Relaxed structures from a DFT study of the aqueous equilibrium [Ag(H2O)4]⁺ + I⁻ ⇌ [AgI(H2O)] + 3 H2O

They can include metastable forms and fragments. Learned potentials proposed many of the starting structures.

A dissolved species (1 Ag, 2 H, 1 I and 1 O atoms, singlet), relaxed in B3LYP-D4 in a continuum of water:
5
pbc="F F F"
Ag -0.36 0.778 -0.455
I -1.217 2.71 -2.042
O 0.346 -0.823 0.921
H -0.071 -1.681 0.733
H 1.301 -0.984 0.843

A dissolved species (1 Ag, 4 H, 1 I and 2 O atoms, singlet), relaxed in B3LYP-D4 in a continuum of water:
8
pbc="F F F"
Ag 1.06 -0.452 -0.329
I 3.506 -0.594 -1.416
O -0.947 -1.428 0.38
O -0.056 1.555 0.636
H -0.988 1.553 0.362
H -1.202 -2.19 -0.164
H -1.685 -0.802 0.294
H 0.312 2.358 0.236

A dissolved species with 12 outer waters (1 Ag, 28 H, 1 I and 14 O atoms, singlet), relaxed in B3LYP-D4 in a continuum of water:
44
pbc="F F F"
Ag 1.44 -1.882 1.114
I 4.116 -2.221 0.848
O -0.467 -3.166 0.484
O -0.014 -0.119 1.782
H -0.856 -0.37 1.316
H -0.306 -3.308 -0.481
H -1.192 -2.5 0.525
H 0.362 0.642 1.271
O 1.18 1.746 0.194
H 1.066 1.189 -0.618
H 2.127 1.632 0.451
O 1.352 2.545 -3.618
H 0.647 2.801 -4.232
H 1.276 3.174 -2.858
O 0.749 0.336 -2.106
H 0.985 1.047 -2.75
H 1.375 -0.408 -2.255
O -2.195 -1.033 0.509
H -2.203 -0.72 -0.429
H -3.064 -0.804 0.921
O -4.493 -0.357 1.82
H -5.027 -1.132 2.054
H -4.17 0.004 2.685
O 2.401 -1.88 -2.382
H 2.975 -1.969 -3.159
H 2.989 -1.992 -1.609
O 0.113 -3.448 -2.189
H -0.562 -2.975 -2.7
H 0.932 -2.913 -2.302
O -0.814 0.473 4.315
H -0.402 1.311 4.574
H -0.477 0.292 3.4
O 3.803 1.405 0.976
H 3.99 0.447 0.927
H 4.434 1.808 0.359
O -1.913 -0.237 -2.089
H -0.938 -0.067 -2.151
H -2.084 -0.964 -2.707
O 1.245 4.059 -1.316
H 1.178 3.298 -0.688
H 0.429 4.565 -1.188
O -3.534 0.732 4.139
H -2.551 0.635 4.225
H -3.899 0.321 4.938

A dissolved species with 12 outer waters (1 Ag, 26 H, 1 I and 13 O atoms, singlet), relaxed in B3LYP-D4 in a continuum of water:
41
pbc="F F F"
Ag 1.726 2.257 -0.202
I 4.035 1.446 -1.249
O -0.125 2.931 0.78
H -0.862 2.353 0.437
H -0.015 2.642 1.725
O 0.804 -0.493 1.82
H 0.16 -1.18 2.111
H 0.562 -0.354 0.874
O 2.308 -3.681 -0.209
H 2.593 -4.444 0.316
H 2.706 -2.894 0.244
O -2.817 2.21 -2.523
H -1.901 2.414 -2.839
H -3.268 3.068 -2.485
O -3.205 -0.413 1.727
H -2.829 0.221 1.065
H -3.402 0.126 2.508
O -0.057 -0.535 -0.812
H -0.212 -1.512 -0.773
H 0.401 -0.341 -1.659
O -1.27 -2.278 2.199
H -1.497 -2.816 2.971
H -2.016 -1.632 2.081
O -0.416 -3.195 -0.314
H 0.538 -3.433 -0.222
H -0.725 -3.004 0.598
O 3.274 -1.45 1.071
H 3.559 -0.767 0.438
H 2.42 -1.106 1.432
O -1.976 1.197 -0.112
H -1.314 0.529 -0.432
H -2.392 1.559 -0.933
O 0.336 1.813 3.198
H 0.496 0.938 2.76
H -0.456 1.686 3.741
O -0.229 2.655 -3.327
H 0.225 3.265 -2.725
H 0.291 1.82 -3.279
O 1.191 0.262 -3.155
H 2.118 0.446 -2.91
H 1.237 -0.311 -3.938

A dissolved species with 12 outer waters (1 Ag, 30 H, 1 I and 15 O atoms, singlet), relaxed in B3LYP-D4 in a continuum of water:
47
pbc="F F F"
Ag 0.563 1.944 1.418
I 2.883 1.618 2.707
O -1.478 -0.835 2.341
O 0.286 -0.883 0.201
O -1.325 2.521 0.448
H -0.912 -0.608 3.113
H -0.873 -0.797 1.567
H 1.076 -1.261 0.649
H 0.644 -0.254 -0.471
H -2.086 2.013 0.863
H -1.298 2.246 -0.516
O 2.537 -1.837 1.509
H 2.803 -1.061 2.037
H 2.457 -2.569 2.141
O -3.247 1.093 1.58
H -2.656 0.378 1.928
H -3.739 0.67 0.836
O 3.771 -1.866 -0.95
H 4.561 -2.426 -0.986
H 3.397 -1.988 -0.046
O -0.711 -2.466 -1.739
H -1.013 -3.34 -1.449
H -0.379 -2.005 -0.924
O -1.405 5.262 0.835
H -2.207 5.597 0.407
H -1.423 4.29 0.673
O 1.793 -1.873 -2.955
H 2.475 -2.018 -2.262
H 0.965 -2.247 -2.587
O -1.132 1.772 -2.097
H -0.205 1.438 -2.078
H -1.675 0.964 -2.245
O 3.909 0.922 -0.845
H 3.995 -0.059 -0.87
H 3.798 1.134 0.098
O 0.157 -0.184 4.516
H 0.51 -0.984 4.935
H 0.94 0.259 4.141
O -4.544 -0.048 -0.579
H -3.861 -0.306 -1.245
H -5.005 -0.871 -0.359
O 1.347 0.64 -1.855
H 1.499 -0.178 -2.386
H 2.24 0.888 -1.516
O -2.581 -0.592 -2.429
H -2.897 -0.761 -3.33
H -1.953 -1.331 -2.222
